Relaxed structures from a DFT study of Mo on W's site at the 1/2⟨111⟩ 71° mixed dislocation in W (Im-3m)

They can include metastable forms and reference structures, such as a clean host or a free molecule. Learned potentials proposed many of the starting structures, and made any amorphous part.

The defect in the dipole's cell (MoW608), relaxed in PBEsol with the first 420 atoms held:
609
Lattice="37.532 0 -0.4553 1.2473 31.2353 0.4388 0 0 8.1959" pbc="T T T"
W 36.922 8.81 -0.157
W 33.022 10.916 -0.154
W 36.726 13.341 -0.213
W 25.342 1.913 -0.13
W 33.29 2.059 -0.055
W 29.279 4.149 -0.1
W 21.42 4.219 -0.142
W 37.208 4.397 -0.07
W 25.363 6.362 -0.116
W 33.159 6.452 -0.11
W 17.566 6.561 -0.118
W 29.231 8.595 -0.12
W 21.526 8.669 -0.101
W 25.385 10.83 -0.106
W 17.797 11.057 -0.054
W 37.399 0.061 0.01
W 13.908 8.953 -0.039
W 6.756 9.249 0.12
W 10.371 11.446 0.058
W 6.653 13.708 0.131
W 2.994 11.273 0.212
W 3.523 6.744 0.343
W 3.838 2.419 0.469
W 34.691 28.949 0.456
W 7.911 0.322 0.568
W 7.907 4.784 0.565
W 35.304 20.107 0.642
W 15.943 0.062 0.672
W 20.04 2.066 0.737
W 11.978 2.424 0.666
W 35.546 11.012 0.735
W 35.432 15.554 0.689
W 27.98 1.911 0.811
W 24.043 4.155 0.781
W 31.907 4.207 0.823
W 16.131 4.413 0.751
W 27.957 6.356 0.797
W 20.171 6.474 0.792
W 35.771 6.537 0.798
W 12.288 6.76 0.789
W 24.091 8.611 0.802
W 31.803 8.641 0.783
W 16.423 8.842 0.838
W 27.934 10.818 0.79
W 20.313 10.959 0.836
W 31.718 13.124 0.751
W 35.968 2.169 0.872
W 12.826 11.303 0.92
W 16.62 13.393 0.892
W 9.076 9.259 1.008
W 9.16 13.718 0.997
W 12.926 15.843 0.955
W 9.161 18.182 1.005
W 5.337 20.39 1.029
W 12.977 20.359 0.983
W 1.452 22.523 1.033
W 9.16 22.655 1.008
W 13.052 24.835 1.013
W 5.264 24.85 1.003
W 1.271 26.945 0.972
W 9.16 27.111 1.008
W 5.193 29.272 0.968
W 13.122 29.267 1.047
W 5.451 11.428 1.072
W 1.678 13.475 1.123
W 5.385 15.907 1.051
W 1.591 18.018 1.079
W 1.912 8.925 1.174
W 2.36 4.516 1.311
W 6.277 6.861 1.318
W 33.258 31.059 1.315
W 2.561 0.18 1.399
W 6.558 2.53 1.437
W 37.383 29.07 1.386
W 10.575 0.283 1.526
W 37.806 20.226 1.523
W 37.581 24.701 1.46
W 14.682 2.297 1.61
W 10.719 4.663 1.593
W 34.229 13.221 1.635
W 37.92 15.684 1.569
W 22.698 1.971 1.667
W 30.627 1.967 1.747
W 26.66 4.128 1.707
W 18.784 4.309 1.671
W 34.549 4.293 1.742
W 22.768 6.404 1.702
W 30.556 6.389 1.712
W 14.949 6.658 1.708
W 26.66 8.584 1.707
W 18.968 8.748 1.732
W 34.368 8.715 1.682
W 30.483 10.849 1.685
W 22.843 10.88 1.731
W 11.452 9.096 1.848
W 15.3 11.17 1.795
W 15.421 15.735 1.838
W 7.911 11.514 1.931
W 11.654 13.638 1.864
W 7.902 15.95 1.929
W 11.69 18.141 1.892
W 7.886 20.421 1.924
W 4.017 22.598 1.932
W 11.729 22.629 1.912
W 7.863 24.883 1.917
W 3.912 27.032 1.891
W 11.777 27.084 1.933
W 7.839 29.327 1.903
W 4.376 9.074 2.019
W 4.16 13.613 1.998
W 4.102 18.114 1.963
W 15.78 29.173 1.978
W 0.517 11.131 2.072
W 0.861 6.637 2.158
W 35.952 31.177 2.249
W 5.245 0.282 2.342
W 1.129 2.289 2.257
W 5.096 4.655 2.27
W 36.144 26.841 2.329
W 9.261 2.533 2.429
W 36.43 22.428 2.415
W 13.256 0.18 2.469
W 17.369 2.176 2.541
W 9.531 6.867 2.54
W 36.726 13.341 2.519
W 36.627 17.897 2.471
W 25.342 1.913 2.602
W 29.279 4.149 2.632
W 21.42 4.219 2.59
W 13.451 4.529 2.555
W 25.363 6.362 2.616
W 33.159 6.452 2.622
W 17.566 6.561 2.614
W 29.231 8.595 2.612
W 21.526 8.669 2.631
W 36.922 8.81 2.575
W 25.385 10.83 2.626
W 33.022 10.916 2.578
W 37.399 0.061 2.742
W 33.29 2.059 2.677
W 37.208 4.397 2.662
W 13.908 8.953 2.693
W 17.797 11.057 2.678
W 14.137 13.515 2.74
W 10.371 11.446 2.79
W 10.42 15.925 2.807
W 14.206 18.062 2.78
W 6.628 18.173 2.849
W 10.435 20.409 2.82
W 6.588 22.644 2.835
W 2.66 24.786 2.824
W 10.456 24.877 2.831
W 6.541 27.09 2.815
W 2.529 29.18 2.769
W 10.478 29.326 2.844
W 6.756 9.249 2.852
W 2.994 11.273 2.944
W 6.653 13.708 2.863
W 2.88 15.809 2.904
W 2.798 20.323 2.869
W 14.401 27.02 2.856
W 3.523 6.744 3.075
W 3.838 2.419 3.201
W 34.69 28.949 3.188
W 7.911 0.322 3.3
W 7.907 4.784 3.297
W 15.943 0.062 3.404
W 11.978 2.424 3.398
W 35.432 15.554 3.421
W 35.304 20.107 3.374
W 27.98 1.911 3.543
W 20.04 2.066 3.469
W 24.043 4.155 3.513
W 16.131 4.413 3.483
W 27.957 6.356 3.529
W 20.171 6.474 3.524
W 35.771 6.537 3.53
W 12.288 6.76 3.521
W 24.091 8.611 3.534
W 31.803 8.641 3.515
W 27.934 10.818 3.522
W 35.546 11.012 3.467
W 31.718 13.124 3.483
W 35.968 2.169 3.604
W 31.907 4.207 3.555
W 16.423 8.842 3.57
W 20.313 10.959 3.568
W 16.62 13.393 3.624
W 9.076 9.259 3.741
W 12.826 11.303 3.652
W 9.16 13.718 3.729
W 12.926 15.843 3.687
W 9.161 18.182 3.737
W 12.977 20.359 3.715
W 9.16 22.655 3.74
W 13.052 24.835 3.745
W 5.264 24.85 3.735
W 1.271 26.945 3.704
W 9.16 27.111 3.74
W 5.193 29.272 3.7
W 5.451 11.428 3.804
W 5.385 15.907 3.783
W 1.591 18.018 3.811
W 5.337 20.39 3.761
W 1.452 22.523 3.765
W 13.122 29.267 3.779
W 1.912 8.925 3.906
W 1.678 13.475 3.855
W 2.36 4.516 4.043
W 6.277 6.861 4.05
W 33.258 31.059 4.047
W 2.561 0.18 4.131
W 37.383 29.07 4.118
W 6.558 2.53 4.169
W 37.581 24.701 4.192
W 10.576 0.283 4.258
W 14.682 2.297 4.342
W 10.719 4.663 4.325
W 37.92 15.684 4.301
W 37.806 20.226 4.255
W 22.698 1.971 4.399
W 26.66 4.128 4.439
W 18.784 4.309 4.403
W 22.768 6.404 4.434
W 30.556 6.389 4.444
W 14.949 6.658 4.44
W 26.66 8.584 4.439
W 34.368 8.715 4.414
W 30.483 10.849 4.417
W 34.229 13.221 4.367
W 30.627 1.967 4.479
W 34.549 4.293 4.474
W 18.968 8.748 4.464
W 22.843 10.88 4.463
W 15.3 11.17 4.526
W 11.452 9.096 4.58
W 11.655 13.638 4.596
W 15.421 15.735 4.57
W 11.69 18.141 4.624
W 11.729 22.629 4.644
W 7.863 24.883 4.649
W 3.912 27.032 4.623
W 7.839 29.327 4.635
W 7.911 11.514 4.663
W 4.16 13.613 4.73
W 7.902 15.95 4.661
W 4.102 18.114 4.695
W 7.886 20.421 4.656
W 4.017 22.598 4.664
W 11.777 27.084 4.665
W 15.78 29.173 4.71
W 4.376 9.074 4.751
W 0.517 11.131 4.804
W 0.861 6.637 4.89
W 1.129 2.289 4.989
W 5.096 4.655 5.002
W 35.952 31.177 4.981
W 5.245 0.282 5.074
W 36.43 22.428 5.147
W 36.144 26.841 5.061
W 13.256 0.18 5.201
W 9.261 2.533 5.161
W 36.627 17.897 5.203
W 25.342 1.913 5.334
W 17.369 2.176 5.273
W 21.42 4.219 5.322
W 13.451 4.529 5.287
W 25.363 6.362 5.348
W 17.566 6.561 5.346
W 9.53 6.866 5.272
W 29.231 8.595 5.344
W 36.922 8.81 5.307
W 33.022 10.916 5.31
W 36.726 13.341 5.251
W 33.29 2.059 5.409
W 29.279 4.149 5.364
W 37.207 4.397 5.394
W 33.159 6.452 5.354
W 21.526 8.669 5.363
W 13.908 8.953 5.425
W 25.385 10.83 5.358
W 17.797 11.057 5.41
W 37.399 0.061 5.474
W 10.371 11.446 5.522
W 14.137 13.515 5.472
W 10.42 15.925 5.539
W 14.206 18.062 5.511
W 6.541 27.09 5.547
W 2.529 29.18 5.501
W 6.756 9.249 5.584
W 6.653 13.708 5.595
W 2.88 15.809 5.636
W 6.628 18.173 5.581
W 2.798 20.323 5.601
W 10.435 20.409 5.552
W 6.588 22.644 5.567
W 2.66 24.786 5.556
W 10.456 24.877 5.563
W 14.401 27.02 5.588
W 10.478 29.326 5.576
W 2.994 11.273 5.676
W 3.523 6.744 5.807
W 3.838 2.419 5.933
W 34.69 28.949 5.92
W 7.911 0.322 6.032
W 7.907 4.784 6.029
W 15.943 0.062 6.136
W 11.978 2.424 6.13
W 35.304 20.107 6.106
W 20.04 2.066 6.201
W 24.043 4.155 6.245
W 16.131 4.413 6.215
W 31.803 8.641 6.246
W 35.546 11.012 6.199
W 31.718 13.124 6.215
W 35.432 15.554 6.153
W 27.98 1.911 6.275
W 35.968 2.169 6.336
W 31.907 4.207 6.287
W 27.957 6.356 6.261
W 20.171 6.474 6.256
W 35.771 6.537 6.262
W 12.288 6.76 6.253
W 24.091 8.611 6.266
W 16.423 8.842 6.302
W 27.934 10.818 6.254
W 20.313 10.959 6.3
W 12.826 11.303 6.384
W 16.62 13.393 6.356
W 12.926 15.843 6.419
W 12.977 20.359 6.447
W 1.271 26.945 6.436
W 5.193 29.272 6.432
W 9.076 9.26 6.472
W 5.451 11.428 6.536
W 9.16 13.718 6.46
W 5.385 15.907 6.515
W 1.591 18.018 6.543
W 9.161 18.182 6.469
W 5.337 20.39 6.493
W 1.452 22.523 6.497
W 9.16 22.655 6.472
W 13.052 24.835 6.477
W 5.264 24.85 6.467
W 9.16 27.111 6.472
W 13.122 29.267 6.511
W 1.912 8.925 6.638
W 1.678 13.475 6.587
W 2.36 4.516 6.775
W 6.277 6.861 6.782
W 33.258 31.059 6.779
W 2.561 0.18 6.863
W 6.558 2.53 6.901
W 37.581 24.701 6.924
W 37.383 29.07 6.85
W 10.575 0.283 6.99
W 37.92 15.684 7.033
W 37.806 20.226 6.987
W 22.698 1.971 7.132
W 14.682 2.297 7.074
W 18.784 4.309 7.135
W 10.719 4.663 7.057
W 34.368 8.715 7.146
W 30.483 10.849 7.149
W 34.229 13.221 7.099
W 30.627 1.967 7.211
W 26.66 4.128 7.171
W 34.549 4.293 7.206
W 22.768 6.404 7.166
W 30.556 6.389 7.176
W 14.949 6.658 7.172
W 26.66 8.584 7.171
W 18.968 8.748 7.196
W 22.843 10.88 7.195
W 11.452 9.096 7.312
W 15.3 11.17 7.259
W 11.654 13.638 7.328
W 15.421 15.735 7.302
W 7.911 11.514 7.395
W 7.902 15.95 7.393
W 4.102 18.114 7.427
W 11.69 18.141 7.356
W 7.886 20.421 7.388
W 4.017 22.598 7.396
W 11.729 22.629 7.376
W 7.863 24.883 7.381
W 3.912 27.032 7.355
W 11.777 27.084 7.397
W 15.78 29.173 7.442
W 7.839 29.327 7.367
W 4.376 9.074 7.483
W 0.517 11.131 7.536
W 4.16 13.613 7.462
W 0.861 6.637 7.622
W 1.129 2.289 7.721
W 5.096 4.655 7.734
W 35.952 31.177 7.713
W 5.245 0.282 7.806
W 36.144 26.841 7.793
W 13.256 0.18 7.933
W 9.261 2.532 7.893
W 36.627 17.897 7.935
W 36.43 22.428 7.879
W 17.369 2.176 8.005
W 13.451 4.529 8.019
W 9.531 6.866 8.004
W 14.137 13.515 8.204
W 14.206 18.062 8.244
W 2.529 29.18 8.234
W 10.42 15.925 8.271
W 6.628 18.173 8.313
W 2.798 20.323 8.333
W 10.435 20.409 8.284
W 6.588 22.644 8.299
W 2.66 24.786 8.288
W 10.456 24.877 8.295
W 14.401 27.02 8.32
W 6.541 27.09 8.279
W 10.478 29.326 8.308
W 2.88 15.809 8.368
W 29.192 13.066 -0.135
W 21.614 13.177 -0.066
W 26.307 24.378 0.175
W 22.372 26.707 0.16
W 22.565 31.058 0.245
W 26.56 28.706 0.286
W 30.726 26.584 0.444
W 30.575 30.957 0.372
W 34.959 24.601 0.555
W 31.66 17.627 0.716
W 31.442 22.166 0.693
W 24.13 13.098 0.822
W 27.919 15.289 0.784
W 24.166 17.6 0.85
W 27.906 19.726 0.782
W 20.399 15.503 0.876
W 16.709 17.96 0.935
W 20.522 20.07 0.92
Mo 24.368 22.138 0.867
W 16.853 22.491 0.982
W 20.876 24.579 1.006
W 17.037 26.93 1.043
W 25.104 26.574 1.121
W 21.139 28.941 1.104
W 25.245 30.956 1.188
W 29.263 28.709 1.278
W 29.545 24.378 1.397
W 33.46 26.722 1.403
W 33.907 22.313 1.539
W 34.142 17.764 1.59
W 30.367 19.813 1.641
W 26.659 13.057 1.709
W 30.436 15.332 1.662
W 26.66 17.521 1.717
W 26.727 21.978 1.698
W 19.111 13.28 1.779
W 22.894 15.395 1.758
W 19.201 17.846 1.822
W 22.995 19.937 1.794
W 15.508 20.28 1.878
W 19.399 22.396 1.876
W 23.539 24.474 1.925
W 15.65 24.765 1.923
W 19.691 26.825 1.963
W 23.843 28.813 2.049
W 19.878 31.176 2.043
W 27.909 30.916 2.146
W 27.916 26.456 2.151
W 31.982 28.82 2.245
W 32.298 24.494 2.371
W 32.94 15.43 2.541
W 32.825 19.967 2.501
W 29.192 13.066 2.597
W 25.4 15.313 2.639
W 29.166 17.531 2.581
W 29.053 21.993 2.589
W 21.614 13.177 2.666
W 17.91 15.62 2.723
W 21.683 17.723 2.705
W 25.448 19.79 2.656
W 18.024 20.183 2.769
W 21.912 22.285 2.753
W 14.295 22.57 2.815
W 18.256 24.677 2.832
W 26.293 24.371 2.907
W 22.372 26.706 2.891
W 18.452 29.062 2.905
W 26.56 28.706 3.017
W 22.565 31.058 2.977
W 30.575 30.957 3.104
W 30.725 26.584 3.176
W 34.959 24.601 3.287
W 31.66 17.627 3.447
W 31.438 22.166 3.424
W 27.919 15.289 3.517
W 27.908 19.725 3.513
W 24.13 13.098 3.554
W 20.399 15.504 3.608
W 24.165 17.599 3.582
W 24.366 22.141 3.597
W 16.709 17.96 3.667
W 20.52 20.069 3.652
W 16.853 22.491 3.714
W 20.873 24.58 3.739
W 17.037 26.93 3.775
W 21.14 28.94 3.836
W 25.105 26.574 3.854
W 25.245 30.956 3.92
W 29.263 28.709 4.01
W 29.544 24.378 4.129
W 33.46 26.722 4.135
W 34.142 17.764 4.322
W 33.907 22.313 4.27
W 26.659 13.057 4.441
W 30.436 15.332 4.394
W 26.66 17.52 4.449
W 30.368 19.813 4.372
W 26.74 21.978 4.435
W 19.111 13.28 4.511
W 22.894 15.395 4.491
W 22.994 19.934 4.526
W 19.2 17.846 4.554
W 15.508 20.28 4.61
W 19.398 22.396 4.609
W 23.534 24.477 4.657
W 15.65 24.765 4.655
W 19.691 26.825 4.695
W 23.843 28.813 4.78
W 19.878 31.176 4.775
W 27.915 26.456 4.882
W 27.909 30.916 4.878
W 31.982 28.82 4.977
W 32.298 24.494 5.103
W 32.825 19.966 5.233
W 29.192 13.066 5.329
W 32.94 15.43 5.273
W 29.167 17.531 5.313
W 29.061 21.991 5.324
W 21.614 13.177 5.398
W 25.4 15.313 5.371
W 21.683 17.723 5.438
W 25.448 19.792 5.387
W 17.91 15.62 5.455
W 18.024 20.183 5.501
W 21.913 22.285 5.487
W 14.295 22.57 5.547
W 26.294 24.372 5.642
W 18.255 24.677 5.564
W 22.372 26.708 5.624
W 18.452 29.062 5.637
W 26.561 28.706 5.749
W 22.565 31.058 5.709
W 30.575 30.957 5.836
W 30.725 26.584 5.908
W 34.959 24.601 6.019
W 27.919 15.289 6.249
W 31.66 17.627 6.179
W 27.908 19.725 6.246
W 31.442 22.165 6.157
W 24.13 13.098 6.286
W 20.399 15.504 6.34
W 24.165 17.6 6.314
W 24.368 22.141 6.33
W 16.709 17.96 6.399
W 20.521 20.069 6.384
W 16.854 22.491 6.446
W 20.873 24.58 6.471
W 17.038 26.93 6.507
W 25.103 26.575 6.586
W 21.139 28.941 6.568
W 29.263 28.71 6.742
W 25.245 30.956 6.652
W 29.545 24.378 6.86
W 33.46 26.722 6.867
W 33.908 22.313 7.003
W 30.436 15.332 7.126
W 34.142 17.764 7.054
W 30.368 19.812 7.105
W 26.659 13.057 7.173
W 19.111 13.28 7.243
W 22.894 15.395 7.222
W 26.66 17.521 7.181
W 26.741 21.977 7.167
W 19.2 17.846 7.286
W 22.994 19.934 7.258
W 15.508 20.28 7.342
W 19.402 22.397 7.341
W 23.535 24.477 7.39
W 15.65 24.765 7.387
W 19.691 26.825 7.427
W 23.843 28.814 7.513
W 19.878 31.176 7.507
W 27.916 26.457 7.613
W 27.909 30.917 7.61
W 31.982 28.82 7.71
W 32.298 24.494 7.835
W 32.94 15.43 8.005
W 29.167 17.531 8.046
W 32.825 19.966 7.966
W 25.4 15.313 8.103
W 25.446 19.793 8.119
W 29.06 21.991 8.057
W 17.91 15.62 8.187
W 21.683 17.723 8.17
W 18.024 20.183 8.233
W 21.92 22.286 8.22
W 14.295 22.57 8.279
W 18.256 24.678 8.296
W 18.452 29.062 8.369
